Relaxed structures from a DFT study of these cases:
- HfCl4 adsorbed on bare amorphous Al2O3
- the reaction HfCl4 → HfCl3* + Cl* on bare amorphous Al2O3

They can include metastable forms and reference structures, such as a clean host or a free molecule. Learned potentials proposed many of the starting structures, and made any amorphous part.

A slab (Al36Cl4H6HfO57), relaxed in r2SCAN+rVV10 with the first 52 atoms held:
104
Lattice="10.3634 0 0 -0.0736 10.699 0 0 0 27.5" pbc="T T F"
H 0.559 4.656 6
H 9.607 0.713 6.198
H 5.632 10.403 6.731
O 0.467 5.129 6.828
O 9.748 10.666 6.761
H 9.216 6.821 7.071
O 5.081 10.394 7.52
H 5.85 3.325 7.611
H 1.074 0.032 7.696
O 8.667 6.339 7.703
O 9.895 2.857 7.856
O 7.309 9.059 7.923
O 7.394 1.112 8.008
O 5.21 2.731 8.013
O 2.407 3.369 8.13
Al 9.449 4.684 8.081
Al 1.776 5.05 8.104
O 2.843 6.349 8.106
Al 8.641 10.293 8.097
O 1.708 0.529 8.281
Al 1.059 2.227 8.485
Al 5.694 1.061 8.626
O 7.882 4.029 8.639
O 9.609 8.793 8.656
Al 8.473 2.212 8.85
Al 5.698 9.097 8.78
Al 8.071 7.672 8.858
O 3.776 9.044 9.201
Al 3.864 3.176 9.336
O 0.419 4.942 9.326
O 9.387 0.712 9.424
Al 3.141 7.388 9.432
O 4.031 1.361 9.509
O 6.329 7.542 9.528
Al 2.936 10.63 9.5
O 5.972 10.427 9.972
Al 6.879 4.149 10.114
O 0.801 2.328 10.245
O 5.134 4.168 10.174
Al 10.305 8.272 10.16
O 1.593 7.613 10.329
O 9.011 7.104 10.36
O 7.605 2.534 10.503
O 2.728 4.054 10.619
Al 0.226 0.58 10.739
O 4.096 6.629 10.674
Al 0.954 4.024 10.782
O 1.936 10.629 10.955
O 7.274 5.504 11.122
Al 5.875 6.843 11.183
O 9.971 9.604 11.252
Al 4.009 4.947 11.604
Al 5.85 10.138 11.676
Al 8.95 6.042 11.774
Al 8.114 1.866 12.03
O 10.121 4.601 11.963
Al 1.853 7.172 12.047
O 9.792 1.388 12.173
O 6.232 8.414 12.15
O 7.27 0.364 12.405
O 0.104 7.292 12.467
O 2.456 5.615 12.613
O 5.202 5.957 12.642
O 4.375 10.56 12.587
O 4.553 3.444 12.706
Al 2.474 10.372 12.697
O 2.554 8.506 12.945
Al 10.1 8.962 12.908
O 2.237 1.451 13.336
O 8.542 5.754 13.527
O 0.772 10.228 13.534
O 7.59 2.689 13.578
Al 0.417 1.271 13.683
O 8.528 8.966 13.724
Al 3.442 2.598 13.841
Al 9.939 4.61 13.79
Al 6.852 8.381 13.812
Al 5.898 3.204 13.87
Al 7.89 10.605 14.001
O -0.017 2.945 14.255
Al 4.851 0.035 14.372
Al 2.389 5.367 14.383
Al 5.098 6.061 14.36
O 4.953 1.793 14.556
O 6.356 9.944 14.588
O 0.69 5.577 14.741
O 9.149 0.843 14.786
O 6.079 4.654 14.833
O 6.466 7.089 14.847
Al 2.677 8.358 14.773
O 2.968 3.867 14.865
O 3.515 6.691 14.899
O 3.507 9.834 15.044
Al 8.825 2.545 15.12
Al 7.635 5.7 15.077
O 1.135 8.127 15.508
O 8.596 4.227 15.582
Al 0.191 6.8 15.928
O 8.852 6.513 16.302
Cl 8.897 2.281 17.451
Hf 8.818 4.836 17.622
Cl 6.518 5.321 17.772
Cl 0.876 5.704 17.771
Cl 9.044 4.599 19.951

A slab (Al36Cl4H6HfO57), relaxed in r2SCAN+rVV10 with the first 52 atoms held:
104
Lattice="10.3634 0 0 -0.0736 10.699 0 0 0 27.5" pbc="T T F"
H 0.559 4.656 6
H 9.607 0.713 6.198
H 5.632 10.403 6.731
O 0.467 5.129 6.828
O 9.748 10.666 6.761
H 9.216 6.821 7.071
O 5.081 10.394 7.52
H 5.85 3.325 7.611
H 1.074 0.032 7.696
O 8.667 6.339 7.703
O 9.895 2.857 7.856
O 7.309 9.059 7.923
O 7.394 1.112 8.008
O 5.21 2.731 8.013
O 2.407 3.369 8.13
Al 9.449 4.684 8.081
Al 1.776 5.05 8.104
O 2.843 6.349 8.106
Al 8.641 10.293 8.097
O 1.708 0.529 8.281
Al 1.059 2.227 8.485
Al 5.694 1.061 8.626
O 7.882 4.029 8.639
O 9.609 8.793 8.656
Al 8.473 2.212 8.85
Al 5.698 9.097 8.78
Al 8.071 7.672 8.858
O 3.776 9.044 9.201
Al 3.864 3.176 9.336
O 0.419 4.942 9.326
O 9.387 0.712 9.424
Al 3.141 7.388 9.432
O 4.031 1.361 9.509
O 6.329 7.542 9.528
Al 2.936 10.63 9.5
O 5.972 10.427 9.972
Al 6.879 4.149 10.114
O 0.801 2.328 10.245
O 5.134 4.168 10.174
Al 10.305 8.272 10.16
O 1.593 7.613 10.329
O 9.011 7.104 10.36
O 7.605 2.534 10.503
O 2.728 4.054 10.619
Al 0.226 0.58 10.739
O 4.096 6.629 10.674
Al 0.954 4.024 10.782
O 1.936 10.629 10.955
O 7.274 5.504 11.122
Al 5.875 6.843 11.183
O 9.971 9.604 11.252
Al 4.009 4.947 11.604
Al 5.85 10.144 11.687
Al 8.943 6.038 11.775
O 10.155 4.635 11.945
Al 8.09 1.853 12.036
O 9.78 1.417 12.145
Al 1.836 7.185 12.051
O 6.243 8.408 12.138
O 7.254 0.359 12.471
O 0.081 7.299 12.499
O 2.428 5.63 12.645
O 5.204 5.967 12.649
O 4.362 10.561 12.581
O 4.523 3.491 12.735
Al 2.46 10.402 12.689
O 2.568 8.516 12.917
Al 10.081 8.991 12.922
O 2.178 1.505 13.302
O 7.535 2.744 13.524
O 0.781 10.248 13.502
O 8.572 5.653 13.553
Al 0.365 1.292 13.681
Al 10.031 4.611 13.738
Al 3.386 2.625 13.83
Al 6.847 8.368 13.803
O 8.518 8.97 13.772
Al 5.849 3.188 13.927
Al 7.841 10.606 14.117
O 10.223 2.975 14.28
Al 4.827 0.042 14.375
Al 2.388 5.397 14.42
Al 5.095 6.068 14.363
O 4.855 1.793 14.519
O 6.294 9.881 14.587
O 9.219 0.838 14.708
Al 2.675 8.39 14.727
O 0.681 5.564 14.845
O 6.498 7.056 14.836
O 2.926 3.881 14.885
O 6.042 4.655 14.904
O 3.516 6.722 14.915
O 3.462 9.87 15.043
Al 8.623 2.493 15.079
Al 7.634 5.633 15.062
O 1.093 8.199 15.385
O 8.462 4.141 15.798
Al 0.133 6.922 15.856
O 8.836 6.484 16.251
Cl 7.144 1.633 16.496
Hf 9.181 4.814 17.512
Cl 0.077 2.863 17.837
Cl 0.811 6.265 17.955
Cl 7.477 4.964 19.055

A slab (Al36Cl4H6HfO57), relaxed in r2SCAN+rVV10 with the first 52 atoms held:
104
Lattice="10.3634 0 0 -0.0736 10.699 0 0 0 27.5" pbc="T T F"
H 0.559 4.656 6
H 9.607 0.713 6.198
H 5.632 10.403 6.731
O 0.467 5.129 6.828
O 9.748 10.666 6.761
H 9.216 6.821 7.071
O 5.081 10.394 7.52
H 5.85 3.325 7.611
H 1.074 0.032 7.696
O 8.667 6.339 7.703
O 9.895 2.857 7.856
O 7.309 9.059 7.923
O 7.394 1.112 8.008
O 5.21 2.731 8.013
O 2.407 3.369 8.13
Al 9.449 4.684 8.081
Al 1.776 5.05 8.104
O 2.843 6.349 8.106
Al 8.641 10.293 8.097
O 1.708 0.529 8.281
Al 1.059 2.227 8.485
Al 5.694 1.061 8.626
O 7.882 4.029 8.639
O 9.609 8.793 8.656
Al 8.473 2.212 8.85
Al 5.698 9.097 8.78
Al 8.071 7.672 8.858
O 3.776 9.044 9.201
Al 3.864 3.176 9.336
O 0.419 4.942 9.326
O 9.387 0.712 9.424
Al 3.141 7.388 9.432
O 4.031 1.361 9.509
O 6.329 7.542 9.528
Al 2.936 10.63 9.5
O 5.972 10.427 9.972
Al 6.879 4.149 10.114
O 0.801 2.328 10.245
O 5.134 4.168 10.174
Al 10.305 8.272 10.16
O 1.593 7.613 10.329
O 9.011 7.104 10.36
O 7.605 2.534 10.503
O 2.728 4.054 10.619
Al 0.226 0.58 10.739
O 4.096 6.629 10.674
Al 0.954 4.024 10.782
O 1.936 10.629 10.955
O 7.274 5.504 11.122
Al 5.875 6.843 11.183
O 9.971 9.604 11.252
Al 4.009 4.947 11.604
Al 5.85 10.138 11.676
Al 8.948 6.042 11.774
Al 8.113 1.867 12.031
O 10.121 4.602 11.961
Al 1.852 7.172 12.047
O 9.791 1.388 12.173
O 6.233 8.414 12.151
O 7.27 0.364 12.406
O 0.103 7.292 12.468
O 2.455 5.615 12.614
O 5.202 5.957 12.642
O 4.376 10.559 12.586
O 4.553 3.444 12.706
Al 2.475 10.373 12.697
O 2.553 8.506 12.944
Al 10.1 8.963 12.909
O 2.237 1.453 13.336
O 8.543 5.75 13.529
O 0.771 10.229 13.534
O 7.59 2.69 13.578
Al 0.417 1.273 13.683
O 8.528 8.968 13.726
Al 3.442 2.599 13.841
Al 9.943 4.611 13.784
Al 6.853 8.381 13.813
Al 5.898 3.204 13.871
Al 7.889 10.607 14.002
O -0.017 2.948 14.254
Al 4.851 0.035 14.371
Al 2.389 5.368 14.384
Al 5.098 6.061 14.359
O 4.953 1.793 14.556
O 6.356 9.944 14.591
O 0.69 5.575 14.743
O 9.148 0.845 14.789
O 6.076 4.655 14.834
O 6.467 7.089 14.847
Al 2.675 8.358 14.771
O 2.968 3.867 14.865
O 3.514 6.692 14.9
O 3.505 9.835 15.041
Al 8.831 2.546 15.126
Al 7.634 5.697 15.079
O 1.133 8.127 15.504
O 8.584 4.222 15.592
Al 0.19 6.8 15.928
O 8.852 6.51 16.302
Cl 8.962 2.287 17.46
Hf 8.822 4.836 17.627
Cl 6.52 5.314 17.78
Cl 0.877 5.715 17.775
Cl 9.044 4.612 19.957

A slab (Al36Cl4H6HfO57), relaxed in r2SCAN+rVV10 with the first 52 atoms held:
104
Lattice="10.3634 0 0 -0.0736 10.699 0 0 0 27.5" pbc="T T F"
H 0.559 4.656 6
H 9.607 0.713 6.198
H 5.632 10.403 6.731
O 0.467 5.129 6.828
O 9.748 10.666 6.761
H 9.216 6.821 7.071
O 5.081 10.394 7.52
H 5.85 3.325 7.611
H 1.074 0.032 7.696
O 8.667 6.339 7.703
O 9.895 2.857 7.856
O 7.309 9.059 7.923
O 7.394 1.112 8.008
O 5.21 2.731 8.013
O 2.407 3.369 8.13
Al 9.449 4.684 8.081
Al 1.776 5.05 8.104
O 2.843 6.349 8.106
Al 8.641 10.293 8.097
O 1.708 0.529 8.281
Al 1.059 2.227 8.485
Al 5.694 1.061 8.626
O 7.882 4.029 8.639
O 9.609 8.793 8.656
Al 8.473 2.212 8.85
Al 5.698 9.097 8.78
Al 8.071 7.672 8.858
O 3.776 9.044 9.201
Al 3.864 3.176 9.336
O 0.419 4.942 9.326
O 9.387 0.712 9.424
Al 3.141 7.388 9.432
O 4.031 1.361 9.509
O 6.329 7.542 9.528
Al 2.936 10.63 9.5
O 5.972 10.427 9.972
Al 6.879 4.149 10.114
O 0.801 2.328 10.245
O 5.134 4.168 10.174
Al 10.305 8.272 10.16
O 1.593 7.613 10.329
O 9.011 7.104 10.36
O 7.605 2.534 10.503
O 2.728 4.054 10.619
Al 0.226 0.58 10.739
O 4.096 6.629 10.674
Al 0.954 4.024 10.782
O 1.936 10.629 10.955
O 7.274 5.504 11.122
Al 5.875 6.843 11.183
O 9.971 9.604 11.252
Al 4.009 4.947 11.604
Al 5.864 10.127 11.679
Al 8.94 6.038 11.752
Al 8.143 1.859 12.023
O 10.103 4.577 12.001
Al 1.888 7.201 12.031
O 9.827 1.386 12.238
O 6.242 8.405 12.154
O 7.286 0.363 12.37
O 0.165 7.292 12.477
O 2.432 5.613 12.593
O 5.214 5.932 12.626
O 4.396 10.574 12.597
Al 2.498 10.363 12.663
O 4.468 3.53 12.838
O 2.65 8.494 12.926
Al 10.114 8.947 12.906
O 2.254 1.449 13.207
O 7.547 2.688 13.539
O 8.505 5.911 13.454
O 0.827 10.169 13.53
O 8.548 8.998 13.688
Al 0.477 1.198 13.813
Al 9.786 4.645 13.838
Al 6.901 8.369 13.819
Al 3.412 2.535 13.86
Al 5.89 3.235 13.927
Al 7.897 10.614 13.965
Al 2.364 5.426 14.32
Al 5.15 6.056 14.342
Al 4.875 0.015 14.386
O 0.094 2.946 14.374
O 4.921 1.799 14.585
O 6.384 9.954 14.569
O 9.092 0.887 14.782
Al 2.739 8.318 14.755
O 2.687 3.788 14.906
O 6.056 4.66 14.94
O 0.703 5.38 14.923
O 3.548 6.609 14.881
O 6.42 7.117 14.851
Al 8.785 2.588 15.098
Al 7.727 5.82 15.12
O 3.599 9.752 15.085
O 8.66 4.302 15.276
O 1.218 7.954 15.441
Cl 1.565 1.076 16.041
Al 0.091 6.812 15.988
O 8.777 6.862 16.036
Hf 1.182 3.494 16.333
Cl 9.374 2.52 17.347
Cl 0.766 5.62 17.777
Cl 2.814 3.222 18.002

A slab (Al36Cl4H6HfO57), relaxed in r2SCAN+rVV10 with the first 52 atoms held:
104
Lattice="10.3634 0 0 -0.0736 10.699 0 0 0 27.5" pbc="T T F"
H 0.559 4.656 6
H 9.607 0.713 6.198
H 5.632 10.403 6.731
O 0.467 5.129 6.828
O 9.748 10.666 6.761
H 9.216 6.821 7.071
O 5.081 10.394 7.52
H 5.85 3.325 7.611
H 1.074 0.032 7.696
O 8.667 6.339 7.703
O 9.895 2.857 7.856
O 7.309 9.059 7.923
O 7.394 1.112 8.008
O 5.21 2.731 8.013
O 2.407 3.369 8.13
Al 9.449 4.684 8.081
Al 1.776 5.05 8.104
O 2.843 6.349 8.106
Al 8.641 10.293 8.097
O 1.708 0.529 8.281
Al 1.059 2.227 8.485
Al 5.694 1.061 8.626
O 7.882 4.029 8.639
O 9.609 8.793 8.656
Al 8.473 2.212 8.85
Al 5.698 9.097 8.78
Al 8.071 7.672 8.858
O 3.776 9.044 9.201
Al 3.864 3.176 9.336
O 0.419 4.942 9.326
O 9.387 0.712 9.424
Al 3.141 7.388 9.432
O 4.031 1.361 9.509
O 6.329 7.542 9.528
Al 2.936 10.63 9.5
O 5.972 10.427 9.972
Al 6.879 4.149 10.114
O 0.801 2.328 10.245
O 5.134 4.168 10.174
Al 10.305 8.272 10.16
O 1.593 7.613 10.329
O 9.011 7.104 10.36
O 7.605 2.534 10.503
O 2.728 4.054 10.619
Al 0.226 0.58 10.739
O 4.096 6.629 10.674
Al 0.954 4.024 10.782
O 1.936 10.629 10.955
O 7.274 5.504 11.122
Al 5.875 6.843 11.183
O 9.971 9.604 11.252
Al 4.009 4.947 11.604
Al 5.896 10.112 11.677
Al 8.956 6.047 11.789
Al 8.104 1.827 11.993
O 10.145 4.616 12.011
Al 1.836 7.174 12.041
O 6.297 8.392 12.14
O 9.786 1.381 12.174
O 7.265 0.362 12.477
O 0.107 7.332 12.483
O 4.407 10.548 12.538
O 2.448 5.627 12.627
O 5.196 5.962 12.65
O 4.576 3.471 12.677
Al 2.533 10.371 12.68
O 2.564 8.524 12.885
Al 10.119 9.011 12.947
O 2.347 1.508 13.207
O 7.597 2.799 13.412
Al 0.601 1.385 13.517
O 8.542 5.849 13.534
O 0.781 10.331 13.53
Al 3.505 2.632 13.822
Al 5.925 3.245 13.813
Al 6.91 8.333 13.81
O 8.554 9.038 13.793
Al 9.894 4.638 13.894
Al 7.799 10.614 14.143
O 0.002 2.883 14.203
Al 4.853 0.04 14.319
Al 2.39 5.382 14.392
Al 5.104 6.062 14.37
O 5.008 1.801 14.499
O 6.275 9.846 14.581
Al 2.679 8.384 14.696
Al 8.732 2.625 14.883
O 3.002 3.882 14.852
O 6.074 4.639 14.862
O 0.713 5.543 14.864
O 3.512 6.723 14.897
O 6.464 7.069 14.858
O 3.409 9.928 14.922
Al 7.653 5.661 15.123
O 8.682 0.963 15.179
O 1.079 8.18 15.287
O 8.692 4.238 15.436
Al 0.161 6.89 15.859
O 8.789 6.77 16.156
Cl 6.472 5.673 17.782
Cl 7.735 9.278 18.037
Cl 0.538 6.708 18.065
Hf 8.346 7.056 18.137
Cl 8.589 6.58 20.417

A slab (Al36Cl4H6HfO57), relaxed in r2SCAN+rVV10 with the first 52 atoms held:
104
Lattice="10.3634 0 0 -0.0736 10.699 0 0 0 27.5" pbc="T T F"
H 0.559 4.656 6
H 9.607 0.713 6.198
H 5.632 10.403 6.731
O 0.467 5.129 6.828
O 9.748 10.666 6.761
H 9.216 6.821 7.071
O 5.081 10.394 7.52
H 5.85 3.325 7.611
H 1.074 0.032 7.696
O 8.667 6.339 7.703
O 9.895 2.857 7.856
O 7.309 9.059 7.923
O 7.394 1.112 8.008
O 5.21 2.731 8.013
O 2.407 3.369 8.13
Al 9.449 4.684 8.081
Al 1.776 5.05 8.104
O 2.843 6.349 8.106
Al 8.641 10.293 8.097
O 1.708 0.529 8.281
Al 1.059 2.227 8.485
Al 5.694 1.061 8.626
O 7.882 4.029 8.639
O 9.609 8.793 8.656
Al 8.473 2.212 8.85
Al 5.698 9.097 8.78
Al 8.071 7.672 8.858
O 3.776 9.044 9.201
Al 3.864 3.176 9.336
O 0.419 4.942 9.326
O 9.387 0.712 9.424
Al 3.141 7.388 9.432
O 4.031 1.361 9.509
O 6.329 7.542 9.528
Al 2.936 10.63 9.5
O 5.972 10.427 9.972
Al 6.879 4.149 10.114
O 0.801 2.328 10.245
O 5.134 4.168 10.174
Al 10.305 8.272 10.16
O 1.593 7.613 10.329
O 9.011 7.104 10.36
O 7.605 2.534 10.503
O 2.728 4.054 10.619
Al 0.226 0.58 10.739
O 4.096 6.629 10.674
Al 0.954 4.024 10.782
O 1.936 10.629 10.955
O 7.274 5.504 11.122
Al 5.875 6.843 11.183
O 9.971 9.604 11.252
Al 4.009 4.947 11.604
Al 5.86 10.112 11.695
Al 8.927 6.025 11.754
Al 8.118 1.823 11.994
O 10.169 4.693 11.962
Al 1.849 7.16 12.044
O 9.79 1.315 12.207
O 6.269 8.4 12.174
O 7.223 0.378 12.459
O 0.154 7.374 12.505
O 2.492 5.627 12.626
O 5.226 5.928 12.637
O 4.575 3.437 12.697
Al 2.475 10.374 12.652
O 4.366 10.484 12.65
O 2.622 8.501 12.926
Al 10.076 9.015 12.913
O 2.297 1.436 13.221
O 7.564 2.764 13.431
O 8.537 5.882 13.471
O 0.803 10.23 13.616
Al 0.51 1.333 13.708
Al 3.467 2.581 13.806
Al 6.93 8.354 13.847
O 8.54 9.083 13.754
Al 5.906 3.235 13.877
Al 9.967 4.784 13.873
O 0.045 3.028 14.037
Al 7.832 10.666 14.093
Al 4.837 0.018 14.416
Al 2.438 5.336 14.397
Al 5.215 5.992 14.362
O 4.964 1.769 14.547
O 6.316 9.907 14.633
Al 2.868 8.214 14.653
Al 8.818 2.732 14.78
O 3.008 3.833 14.846
O 0.799 5.734 14.783
O 9.01 1.01 14.883
O 6.142 4.615 14.928
O 3.621 6.633 14.883
O 6.479 7.082 14.874
Al 7.844 5.824 15.164
O 3.434 9.812 15.185
O 8.782 4.308 15.403
O 1.404 8.212 15.667
O 8.917 6.915 16.004
Al 0.239 6.807 16.141
Cl 1.55 1.52 16.197
Hf 1.717 9.912 16.726
Cl 9.997 9.706 17.737
Cl 1.175 6.129 17.921
Cl 3.205 9.648 18.458
